Relaxed structures from a DFT study of Ti substituting for Al at the Σ5 (310)[001] symmetric tilt grain boundary in CsCl-type IrAl

They can include metastable forms and reference structures, such as a clean host or a free molecule. Learned potentials proposed many of the starting structures, and made any amorphous part.

A periodic cell (Al77Ir78Ti), relaxed in r2SCAN with the first 24 atoms held:
156
Lattice="8.9808 0 0 0 9.4666 0 0 0 25.6128" pbc="T T T"
Al 1.497 4.186 0
Al 4.49 4.186 0
Al 7.484 4.186 0
Ir 0 9.082 0
Ir 2.994 9.082 0
Ir 5.987 9.082 0
Al 1.497 1.358 1.299
Al 4.49 1.358 1.299
Al 7.484 1.358 1.299
Ir 0 6.044 1.29
Ir 2.994 6.044 1.29
Ir 5.987 6.044 1.29
Al 1.497 7.976 1.957
Al 4.49 7.976 1.957
Al 7.484 7.976 1.957
Al 1.497 7.976 23.656
Al 4.49 7.976 23.656
Al 7.484 7.976 23.656
Al 1.497 1.358 24.313
Al 4.49 1.358 24.313
Al 7.484 1.358 24.313
Ir 0 6.044 24.323
Ir 2.994 6.044 24.323
Ir 5.987 6.044 24.323
Ir 0.003 3.262 2.092
Ir 2.995 3.263 2.092
Ir 5.989 3.261 2.091
Ir 0.001 0.394 3.081
Ir 2.994 0.394 3.081
Ir 5.988 0.394 3.08
Al 1.497 5.179 3.083
Al 4.492 5.179 3.083
Al 7.483 5.179 3.083
Al 1.498 2.36 3.995
Al 4.492 2.361 3.994
Al 7.484 2.361 3.994
Ir 0.001 7.09 4.047
Ir 2.993 7.09 4.047
Ir 5.987 7.09 4.046
Ir 0.001 4.243 4.992
Ir 2.994 4.243 4.992
Ir 5.988 4.244 4.992
Al 1.497 8.957 4.98
Al 4.491 8.957 4.981
Al 7.484 8.957 4.981
Ir 0.001 1.409 5.9
Ir 2.994 1.409 5.9
Ir 5.988 1.409 5.899
Al 1.497 6.157 5.914
Al 4.491 6.158 5.912
Al 7.484 6.158 5.912
Al 1.497 3.307 6.888
Al 4.49 3.306 6.886
Al 7.486 3.306 6.886
Ir 0.002 8.056 6.895
Ir 2.993 8.056 6.895
Ir 5.988 8.056 6.894
Al 1.497 0.509 7.817
Al 4.491 0.508 7.815
Al 7.485 0.508 7.815
Ir 2.996 5.225 7.81
Ir 5.988 5.222 7.807
Ir 8.979 5.225 7.81
Ir 2.996 2.374 8.754
Ir 5.988 2.375 8.75
Ir 8.979 2.374 8.754
Al 1.497 7.104 8.805
Al 4.495 7.108 8.799
Al 7.479 7.107 8.799
Al 1.497 4.289 9.718
Al 4.495 4.289 9.716
Al 7.481 4.289 9.717
Ir 0.001 9.066 9.714
Ir 2.994 9.066 9.714
Ir 5.988 9.067 9.713
Ir 2.993 6.203 10.707
Ir 5.986 6.206 10.709
Ir 8.98 6.203 10.707
Al 1.498 1.486 10.844
Al 4.502 1.474 10.842
Al 7.475 1.474 10.842
Ir 2.998 3.415 11.504
Ir 5.988 3.41 11.508
Ir 8.978 3.414 11.505
Al 1.497 8.117 11.512
Al 4.489 8.112 11.505
Al 7.487 8.112 11.504
Ir 3.003 0.415 12.805
Ir 5.991 0.373 12.805
Ir 8.979 0.417 12.806
Ti 1.498 5.241 12.806
Al 4.503 5.26 12.808
Al 7.475 5.26 12.807
Ir 3 3.419 14.11
Ir 5.989 3.416 14.108
Ir 8.978 3.419 14.111
Al 1.499 8.12 14.104
Al 4.49 8.115 14.111
Al 7.488 8.115 14.111
Al 1.499 1.488 14.766
Al 4.503 1.477 14.769
Al 7.475 1.477 14.769
Ir 0.001 6.208 14.907
Ir 2.994 6.208 14.907
Ir 5.988 6.211 14.907
Al 1.498 4.292 15.897
Al 4.495 4.293 15.899
Al 7.482 4.293 15.899
Ir 0.002 9.071 15.901
Ir 2.995 9.071 15.901
Ir 5.989 9.072 15.901
Al 1.498 7.107 16.809
Al 4.496 7.11 16.815
Al 7.48 7.11 16.815
Ir -0.001 2.377 16.86
Ir 2.997 2.377 16.86
Ir 5.988 2.378 16.864
Al 1.498 0.513 17.797
Al 4.491 0.511 17.799
Al 7.485 0.511 17.799
Ir -0.001 5.228 17.805
Ir 2.997 5.227 17.805
Ir 5.989 5.225 17.808
Al 1.498 3.309 18.725
Al 4.49 3.308 18.728
Al 7.486 3.308 18.728
Ir 0.002 8.059 18.719
Ir 2.993 8.059 18.719
Ir 5.988 8.058 18.72
Ir 0.001 1.411 19.714
Ir 2.994 1.411 19.714
Ir 5.988 1.411 19.714
Al 1.498 6.159 19.7
Al 4.491 6.159 19.702
Al 7.485 6.159 19.702
Ir 0.001 4.244 20.621
Ir 2.993 4.244 20.621
Ir 5.987 4.244 20.621
Al 1.497 8.958 20.632
Al 4.491 8.958 20.632
Al 7.484 8.958 20.632
Al 1.497 2.361 21.619
Al 4.491 2.362 21.619
Al 7.484 2.362 21.619
Ir 0.001 7.09 21.566
Ir 2.993 7.09 21.566
Ir 5.987 7.091 21.567
Ir 0 0.393 22.532
Ir 2.993 0.393 22.532
Ir 5.987 0.393 22.532
Al 1.497 5.179 22.529
Al 4.492 5.179 22.529
Al 7.483 5.179 22.53
Ir 0.001 3.261 23.521
Ir 2.993 3.261 23.521
Ir 5.987 3.26 23.522

A periodic cell (Al77Ir78Ti), relaxed in r2SCAN with the first 24 atoms held:
156
Lattice="8.9808 0 0 0 9.4666 0 0 0 25.6128" pbc="T T T"
Al 1.497 4.186 0
Al 4.49 4.186 0
Al 7.484 4.186 0
Ir 0 9.082 0
Ir 2.994 9.082 0
Ir 5.987 9.082 0
Al 1.497 1.358 1.299
Al 4.49 1.358 1.299
Al 7.484 1.358 1.299
Ir 0 6.044 1.29
Ir 2.994 6.044 1.29
Ir 5.987 6.044 1.29
Al 1.497 7.976 1.957
Al 4.49 7.976 1.957
Al 7.484 7.976 1.957
Al 1.497 7.976 23.656
Al 4.49 7.976 23.656
Al 7.484 7.976 23.656
Al 1.497 1.358 24.313
Al 4.49 1.358 24.313
Al 7.484 1.358 24.313
Ir 0 6.044 24.323
Ir 2.994 6.044 24.323
Ir 5.987 6.044 24.323
Ir 0.002 3.261 2.09
Ir 2.995 3.261 2.09
Ir 5.989 3.261 2.089
Ir 0.001 0.395 3.081
Ir 2.993 0.395 3.082
Ir 5.987 0.394 3.08
Al 1.497 5.179 3.082
Al 4.491 5.179 3.082
Al 7.485 5.179 3.082
Al 1.498 2.361 3.994
Al 4.491 2.361 3.992
Al 7.485 2.361 3.992
Ir 0.001 7.091 4.044
Ir 2.993 7.091 4.044
Ir 5.987 7.091 4.045
Ir 0.001 4.244 4.989
Ir 2.993 4.244 4.989
Ir 5.987 4.245 4.988
Al 1.497 8.957 4.983
Al 4.49 8.956 4.981
Al 7.485 8.957 4.98
Ir -0.001 1.412 5.902
Ir 2.995 1.412 5.902
Ir 5.988 1.409 5.896
Al 1.497 6.161 5.911
Al 4.49 6.161 5.909
Al 7.485 6.161 5.909
Al 1.497 3.309 6.886
Al 4.496 3.312 6.878
Al 7.48 3.312 6.878
Ir -0.001 8.054 6.893
Ir 2.996 8.054 6.893
Ir 5.988 8.056 6.893
Al 1.497 0.509 7.821
Al 4.493 0.508 7.814
Al 7.483 0.508 7.814
Ir 2.996 5.223 7.807
Ir 5.988 5.227 7.807
Ir 8.98 5.223 7.806
Ir 5.988 2.38 8.748
Ir 3.002 2.382 8.757
Ir 8.975 2.382 8.757
Al 1.497 7.109 8.804
Al 4.494 7.104 8.805
Al 7.481 7.104 8.806
Al 1.497 4.305 9.714
Al 4.499 4.298 9.716
Al 7.477 4.298 9.716
Ir 3.003 9.065 9.709
Ir 5.988 9.069 9.713
Ir 8.973 9.065 9.709
Ir 2.995 6.212 10.715
Ir 5.986 6.212 10.724
Ir 8.978 6.213 10.715
Ti 1.498 1.53 10.854
Al 4.499 1.485 10.857
Al 7.478 1.485 10.858
Ir 3 3.44 11.528
Ir 5.987 3.424 11.515
Ir 8.976 3.44 11.528
Al 1.498 8.117 11.507
Al 4.492 8.125 11.513
Al 7.484 8.125 11.513
Ir 0.011 0.398 12.838
Ir 2.989 0.399 12.839
Ir 5.99 0.394 12.833
Al 1.499 5.294 12.815
Al 4.509 5.295 12.826
Al 7.47 5.295 12.826
Ir 2.998 3.43 14.101
Ir 5.989 3.422 14.106
Ir 8.979 3.429 14.1
Al 1.498 8.116 14.118
Al 4.495 8.114 14.119
Al 7.482 8.114 14.12
Al 1.498 1.494 14.776
Al 4.492 1.494 14.781
Al 7.486 1.494 14.781
Ir 0 6.21 14.91
Ir 2.995 6.211 14.91
Ir 5.988 6.211 14.911
Al 1.498 4.292 15.896
Al 4.493 4.291 15.9
Al 7.484 4.291 15.9
Ir 2.997 9.072 15.907
Ir 5.988 9.074 15.908
Ir 8.98 9.072 15.907
Al 1.498 7.108 16.814
Al 4.49 7.108 16.816
Al 7.486 7.108 16.815
Ir 0.002 2.379 16.863
Ir 2.994 2.379 16.863
Ir 5.988 2.379 16.866
Al 1.498 0.51 17.801
Al 4.491 0.51 17.803
Al 7.486 0.51 17.803
Ir 0.002 5.223 17.808
Ir 2.994 5.223 17.808
Ir 5.989 5.225 17.808
Al 1.498 3.31 18.73
Al 4.491 3.31 18.73
Al 7.485 3.31 18.731
Ir 0.001 8.057 18.721
Ir 2.994 8.057 18.721
Ir 5.988 8.057 18.72
Ir 0.001 1.411 19.716
Ir 2.994 1.411 19.716
Ir 5.988 1.411 19.716
Al 1.497 6.159 19.703
Al 4.491 6.159 19.702
Al 7.485 6.159 19.702
Ir 0 4.244 20.624
Ir 2.993 4.244 20.624
Ir 5.987 4.244 20.623
Al 1.497 8.957 20.633
Al 4.491 8.958 20.633
Al 7.484 8.957 20.633
Al 1.497 2.362 21.62
Al 4.491 2.362 21.62
Al 7.484 2.362 21.621
Ir 0 7.09 21.568
Ir 2.994 7.09 21.567
Ir 5.987 7.09 21.567
Ir 0 0.393 22.533
Ir 2.994 0.393 22.533
Ir 5.987 0.393 22.534
Al 1.497 5.179 22.531
Al 4.491 5.178 22.53
Al 7.484 5.178 22.531
Ir 0.001 3.261 23.523
Ir 2.994 3.261 23.523
Ir 5.988 3.26 23.523

A periodic cell (Al77Ir78Ti), relaxed in r2SCAN with the first 24 atoms held:
156
Lattice="8.9808 0 0 0 9.4666 0 0 0 25.6128" pbc="T T T"
Al 1.497 4.186 0
Al 4.49 4.186 0
Al 7.484 4.186 0
Ir 0 9.082 0
Ir 2.994 9.082 0
Ir 5.987 9.082 0
Al 1.497 1.358 1.299
Al 4.49 1.358 1.299
Al 7.484 1.358 1.299
Ir 0 6.044 1.29
Ir 2.994 6.044 1.29
Ir 5.987 6.044 1.29
Al 1.497 7.976 1.957
Al 4.49 7.976 1.957
Al 7.484 7.976 1.957
Al 1.497 7.976 23.656
Al 4.49 7.976 23.656
Al 7.484 7.976 23.656
Al 1.497 1.358 24.313
Al 4.49 1.358 24.313
Al 7.484 1.358 24.313
Ir 0 6.044 24.323
Ir 2.994 6.044 24.323
Ir 5.987 6.044 24.323
Ir 0.002 3.261 2.091
Ir 2.995 3.261 2.091
Ir 5.989 3.26 2.091
Ir 0.001 0.393 3.082
Ir 2.993 0.393 3.082
Ir 5.987 0.392 3.079
Al 1.497 5.176 3.082
Al 4.492 5.176 3.081
Al 7.484 5.176 3.081
Al 1.497 2.357 3.994
Al 4.49 2.357 3.992
Al 7.486 2.357 3.992
Ir 0.001 7.087 4.045
Ir 2.993 7.087 4.045
Ir 5.987 7.087 4.043
Ir 0 4.238 4.989
Ir 2.994 4.239 4.989
Ir 5.987 4.238 4.989
Al 1.497 8.954 4.982
Al 4.49 8.952 4.979
Al 7.485 8.952 4.979
Ir 0 1.406 5.904
Ir 2.994 1.406 5.904
Ir 5.987 1.405 5.896
Al 1.497 6.152 5.912
Al 4.493 6.155 5.906
Al 7.482 6.155 5.906
Al 1.497 3.306 6.892
Al 4.491 3.303 6.884
Al 7.484 3.303 6.884
Ir 0.001 8.048 6.894
Ir 2.994 8.047 6.894
Ir 5.987 8.048 6.891
Al 1.497 0.499 7.816
Al 4.494 0.494 7.807
Al 7.48 0.494 7.807
Ir 3.003 5.222 7.804
Ir 5.987 5.219 7.805
Ir 8.972 5.222 7.804
Ir 5.987 2.366 8.747
Ir 3 2.365 8.761
Ir 8.975 2.365 8.761
Al 1.497 7.097 8.812
Al 4.491 7.1 8.808
Al 7.482 7.1 8.808
Al 4.498 4.292 9.716
Al 7.475 4.292 9.716
Ir 2.997 9.063 9.713
Ir 5.987 9.064 9.706
Ir 8.978 9.064 9.713
Ti 1.496 4.271 9.794
Ir 3.005 6.217 10.745
Ir 5.985 6.215 10.722
Ir 8.966 6.217 10.742
Al 4.508 1.467 10.841
Al 7.467 1.467 10.841
Al 1.497 1.471 10.859
Ir 3.031 3.389 11.54
Ir 5.987 3.416 11.509
Ir 8.943 3.388 11.54
Al 1.497 8.13 11.514
Al 4.503 8.137 11.517
Al 7.473 8.136 11.517
Ir 0.002 0.403 12.826
Ir 2.997 0.403 12.826
Ir 5.99 0.402 12.831
Al 1.498 5.283 12.819
Al 4.5 5.284 12.823
Al 7.478 5.284 12.823
Ir 0.012 3.436 14.113
Ir 2.985 3.437 14.112
Ir 5.989 3.429 14.103
Al 1.498 8.126 14.117
Al 4.492 8.123 14.117
Al 7.486 8.123 14.117
Al 1.499 1.496 14.778
Al 4.49 1.501 14.774
Al 7.488 1.501 14.774
Ir 0.003 6.221 14.909
Ir 2.993 6.221 14.909
Ir 5.989 6.219 14.905
Al 1.498 4.307 15.914
Al 4.493 4.299 15.898
Al 7.484 4.299 15.898
Ir 0.001 9.082 15.904
Ir 2.996 9.082 15.904
Ir 5.989 9.083 15.903
Al 1.498 7.114 16.813
Al 4.492 7.114 16.811
Al 7.485 7.114 16.812
Ir 0.002 2.386 16.866
Ir 2.994 2.386 16.866
Ir 5.989 2.386 16.864
Al 1.498 0.517 17.802
Al 4.492 0.517 17.801
Al 7.485 0.517 17.801
Ir 0 5.231 17.811
Ir 2.997 5.231 17.811
Ir 5.989 5.231 17.807
Al 1.498 3.315 18.733
Al 4.492 3.315 18.73
Al 7.485 3.315 18.73
Ir 0.001 8.063 18.718
Ir 2.995 8.063 18.718
Ir 5.988 8.063 18.718
Ir 0 1.414 19.717
Ir 2.994 1.414 19.717
Ir 5.988 1.415 19.716
Al 1.498 6.163 19.702
Al 4.492 6.164 19.702
Al 7.484 6.164 19.703
Ir 0 4.247 20.625
Ir 2.994 4.247 20.625
Ir 5.987 4.247 20.623
Al 1.497 8.961 20.632
Al 4.491 8.961 20.632
Al 7.484 8.961 20.632
Al 1.497 2.364 21.621
Al 4.491 2.364 21.621
Al 7.484 2.364 21.621
Ir 0 7.093 21.567
Ir 2.994 7.093 21.567
Ir 5.987 7.093 21.567
Ir 0 0.394 22.533
Ir 2.994 0.394 22.533
Ir 5.987 0.395 22.533
Al 1.497 5.18 22.53
Al 4.491 5.18 22.53
Al 7.484 5.18 22.53
Ir 0 3.261 23.524
Ir 2.994 3.261 23.524
Ir 5.987 3.261 23.523

A periodic cell (Al77Ir78Ti), relaxed in r2SCAN with the first 24 atoms held:
156
Lattice="8.9808 0 0 0 9.4666 0 0 0 25.6128" pbc="T T T"
Al 1.497 4.186 0
Al 4.49 4.186 0
Al 7.484 4.186 0
Ir 0 9.082 0
Ir 2.994 9.082 0
Ir 5.987 9.082 0
Al 1.497 1.358 1.299
Al 4.49 1.358 1.299
Al 7.484 1.358 1.299
Ir 0 6.044 1.29
Ir 2.994 6.044 1.29
Ir 5.987 6.044 1.29
Al 1.497 7.976 1.957
Al 4.49 7.976 1.957
Al 7.484 7.976 1.957
Al 1.497 7.976 23.656
Al 4.49 7.976 23.656
Al 7.484 7.976 23.656
Al 1.497 1.358 24.313
Al 4.49 1.358 24.313
Al 7.484 1.358 24.313
Ir 0 6.044 24.323
Ir 2.994 6.044 24.323
Ir 5.987 6.044 24.323
Ir 0.002 3.259 2.093
Ir 2.994 3.259 2.093
Ir 5.989 3.258 2.09
Ir 0.001 0.388 3.079
Ir 2.994 0.388 3.079
Ir 5.987 0.388 3.078
Al 1.497 5.174 3.081
Al 4.491 5.173 3.082
Al 7.484 5.173 3.081
Al 1.497 2.352 3.993
Al 4.492 2.352 3.993
Al 7.483 2.352 3.993
Ir 0 7.081 4.046
Ir 2.994 7.081 4.047
Ir 5.987 7.081 4.046
Ir 0.001 4.232 4.99
Ir 2.994 4.232 4.99
Ir 5.988 4.232 4.989
Al 1.497 8.945 4.98
Al 4.49 8.945 4.979
Al 7.485 8.945 4.979
Ir 0.001 1.395 5.897
Ir 2.993 1.395 5.897
Ir 5.987 1.395 5.896
Al 1.497 6.143 5.913
Al 4.49 6.144 5.911
Al 7.485 6.145 5.911
Al 1.497 3.291 6.885
Al 4.491 3.29 6.882
Al 7.485 3.29 6.882
Ir 0 8.039 6.894
Ir 2.994 8.039 6.894
Ir 5.988 8.039 6.894
Al 1.497 0.487 7.813
Al 4.49 0.489 7.813
Al 7.485 0.489 7.813
Ir 2.998 5.2 7.808
Ir 5.988 5.205 7.804
Ir 8.977 5.2 7.809
Ir 0 2.35 8.749
Ir 2.994 2.35 8.749
Ir 5.988 2.354 8.747
Al 1.497 7.08 8.799
Al 4.494 7.089 8.801
Al 7.481 7.09 8.801
Al 1.497 4.259 9.714
Al 4.502 4.258 9.71
Al 7.473 4.259 9.71
Ir 0.015 9.04 9.717
Ir 2.979 9.04 9.718
Ir 5.987 9.053 9.713
Ir 3.002 6.172 10.699
Ir 5.986 6.194 10.711
Ir 8.972 6.173 10.7
Al 1.497 1.47 10.844
Al 4.49 1.469 10.836
Al 7.486 1.469 10.836
Ir 3 3.401 11.508
Ir 5.988 3.403 11.512
Ir 8.975 3.402 11.508
Al 4.491 8.113 11.509
Al 7.484 8.114 11.508
Ti 1.497 8.016 11.631
Ir 0.001 0.441 12.82
Ir 2.996 0.441 12.818
Ir 5.989 0.416 12.81
Al 1.5 5.231 12.801
Al 4.496 5.268 12.799
Al 7.481 5.267 12.8
Ir 3 3.442 14.103
Ir 5.988 3.44 14.1
Ir 8.977 3.442 14.103
Al 4.487 8.156 14.108
Al 7.49 8.156 14.108
Al 1.499 8.191 14.195
Al 1.498 1.522 14.773
Al 4.495 1.513 14.779
Al 7.481 1.513 14.779
Ir 0.005 6.244 14.889
Ir 2.991 6.243 14.89
Ir 5.989 6.239 14.879
Al 1.498 4.316 15.888
Al 4.493 4.323 15.889
Al 7.484 4.323 15.889
Ir 3.007 9.105 15.927
Ir 5.989 9.096 15.904
Ir 8.971 9.105 15.926
Al 1.498 7.129 16.814
Al 4.494 7.124 16.801
Al 7.483 7.124 16.801
Ir 0 2.404 16.865
Ir 2.996 2.404 16.865
Ir 5.988 2.403 16.862
Al 1.498 0.536 17.81
Al 4.499 0.535 17.81
Al 7.478 0.535 17.81
Ir 0.002 5.246 17.798
Ir 2.994 5.246 17.799
Ir 5.989 5.245 17.801
Al 1.498 3.329 18.727
Al 4.492 3.329 18.727
Al 7.484 3.329 18.727
Ir -0.001 8.074 18.72
Ir 2.996 8.074 18.72
Ir 5.988 8.073 18.717
Ir 0 1.428 19.718
Ir 2.995 1.427 19.719
Ir 5.988 1.427 19.719
Al 1.497 6.174 19.699
Al 4.491 6.174 19.698
Al 7.485 6.174 19.698
Ir 0 4.258 20.62
Ir 2.993 4.258 20.621
Ir 5.987 4.257 20.622
Al 1.497 8.969 20.632
Al 4.491 8.969 20.632
Al 7.484 8.969 20.632
Al 1.497 2.372 21.622
Al 4.491 2.373 21.622
Al 7.485 2.373 21.622
Ir 0 7.1 21.567
Ir 2.994 7.099 21.567
Ir 5.987 7.099 21.567
Ir 0 0.4 22.533
Ir 2.994 0.4 22.533
Ir 5.987 0.399 22.533
Al 1.497 5.185 22.528
Al 4.49 5.185 22.528
Al 7.485 5.185 22.528
Ir 0.001 3.264 23.524
Ir 2.994 3.265 23.524
Ir 5.988 3.264 23.523

A slab (Al77Ir78Ti), relaxed in r2SCAN with the first 24 atoms held:
156
Lattice="8.9808 0 0 0 9.4666 0 0 0 38.58" pbc="T T F"
Al 1.499 7.913 16.852
Al 4.492 7.913 16.852
Al 7.486 7.913 16.852
Al 1.499 1.309 17.515
Al 4.492 1.309 17.515
Al 7.486 1.309 17.515
Ir 0.002 5.98 17.542
Ir 2.995 5.98 17.542
Ir 5.989 5.98 17.542
Al 1.499 4.112 18.808
Al 4.492 4.112 18.808
Al 7.486 4.112 18.808
Ir 0.002 9.014 18.815
Ir 2.995 9.014 18.815
Ir 5.989 9.014 18.815
Al 1.499 1.297 20.113
Al 4.492 1.297 20.113
Al 7.486 1.297 20.113
Ir 0.002 5.979 20.097
Ir 2.995 5.979 20.097
Ir 5.989 5.979 20.097
Al 1.499 7.908 20.777
Al 4.492 7.908 20.777
Al 7.486 7.908 20.777
Al 1.501 5.066 6.491
Al 4.495 5.066 6.491
Al 7.488 5.066 6.491
Ir 0.005 3.242 7.346
Ir 2.999 3.242 7.346
Ir 5.993 3.242 7.346
Al 1.5 1.297 8.038
Al 4.494 1.297 8.038
Al 7.488 1.297 8.038
Ir 0.003 6.147 8.192
Ir 2.997 6.147 8.192
Ir 5.991 6.147 8.192
Al 1.5 4.261 9.11
Al 4.494 4.261 9.11
Al 7.488 4.261 9.11
Ir 0.002 8.995 9.115
Ir 2.995 8.995 9.116
Ir 5.989 8.995 9.116
Al 1.5 7.113 9.978
Al 4.493 7.113 9.978
Al 7.487 7.113 9.978
Ir 0.003 2.336 10.098
Ir 2.997 2.336 10.098
Ir 5.991 2.336 10.098
Al 1.5 0.414 10.932
Al 4.493 0.414 10.932
Al 7.487 0.414 10.932
Ir 0.003 5.187 11.028
Ir 2.997 5.187 11.028
Ir 5.99 5.187 11.028
Al 1.5 3.264 11.93
Al 4.493 3.264 11.93
Al 7.487 3.264 11.93
Ir 0.003 7.99 11.965
Ir 2.996 7.99 11.965
Ir 5.99 7.99 11.965
Ir 0.002 1.347 12.908
Ir 2.996 1.347 12.907
Ir 5.99 1.347 12.908
Al 1.499 6.108 12.904
Al 4.493 6.108 12.904
Al 7.487 6.108 12.905
Ir 0.003 4.191 13.833
Ir 2.996 4.191 13.833
Ir 5.99 4.191 13.834
Al 1.499 8.907 13.831
Al 4.493 8.907 13.831
Al 7.486 8.907 13.831
Al 1.499 2.3 14.801
Al 4.493 2.3 14.801
Al 7.487 2.3 14.801
Ir 0.002 7.036 14.795
Ir 2.996 7.036 14.795
Ir 5.989 7.036 14.796
Ir 0.002 0.339 15.744
Ir 2.996 0.339 15.743
Ir 5.989 0.339 15.744
Al 1.499 5.124 15.733
Al 4.492 5.124 15.734
Al 7.486 5.124 15.734
Ir 0.003 3.208 16.715
Ir 2.996 3.208 16.715
Ir 5.99 3.208 16.716
Ir 0.002 3.203 20.903
Ir 2.996 3.203 20.904
Ir 5.989 3.203 20.903
Ir 0.002 0.33 21.889
Ir 2.995 0.331 21.889
Ir 5.989 0.331 21.89
Al 1.499 5.121 21.896
Al 4.492 5.121 21.895
Al 7.487 5.121 21.895
Al 1.499 2.295 22.811
Al 4.492 2.296 22.81
Al 7.487 2.296 22.81
Ir 0.002 7.03 22.854
Ir 2.995 7.03 22.855
Ir 5.989 7.03 22.853
Ir 0.002 4.184 23.789
Ir 2.995 4.184 23.789
Ir 5.989 4.184 23.787
Al 1.499 8.891 23.81
Al 4.492 8.89 23.807
Al 7.487 8.89 23.807
Ir 0.002 1.345 24.71
Ir 2.996 1.345 24.71
Ir 5.989 1.345 24.709
Al 1.499 6.1 24.737
Al 4.492 6.1 24.736
Al 7.487 6.1 24.735
Al 1.499 3.262 25.68
Al 4.498 3.264 25.677
Al 7.482 3.264 25.676
Ir 0.001 7.984 25.707
Ir 2.997 7.984 25.708
Ir 5.989 7.984 25.702
Ir 0.002 5.151 26.608
Ir 2.997 5.151 26.609
Ir 5.99 5.152 26.607
Al 1.5 0.428 26.666
Al 4.495 0.425 26.656
Al 7.485 0.425 26.655
Ir 5.99 2.346 27.538
Ir 3.003 2.352 27.535
Ir 8.977 2.352 27.534
Al 1.5 7.041 27.659
Al 4.5 7.035 27.664
Al 7.48 7.035 27.663
Ir 3.004 8.962 28.507
Ir 5.991 8.966 28.499
Ir 8.976 8.962 28.507
Al 1.499 4.279 28.604
Al 4.49 4.286 28.595
Al 7.49 4.286 28.595
Al 4.493 1.421 29.479
Al 7.487 1.421 29.479
Ir 0.005 6.167 29.477
Ir 2.993 6.166 29.477
Ir 5.99 6.16 29.483
Ti 1.5 1.44 29.554
Ir 3.01 3.341 30.426
Ir 5.99 3.308 30.373
Ir 8.97 3.34 30.426
Al 1.5 7.944 30.557
Al 4.496 7.923 30.563
Al 7.485 7.923 30.564
Ir 3.009 0.422 31.298
Ir 5.991 0.406 31.25
Ir 8.973 0.421 31.298
Al 4.533 2.247 32.114
Al 7.448 2.246 32.115
Al 1.499 2.275 32.168
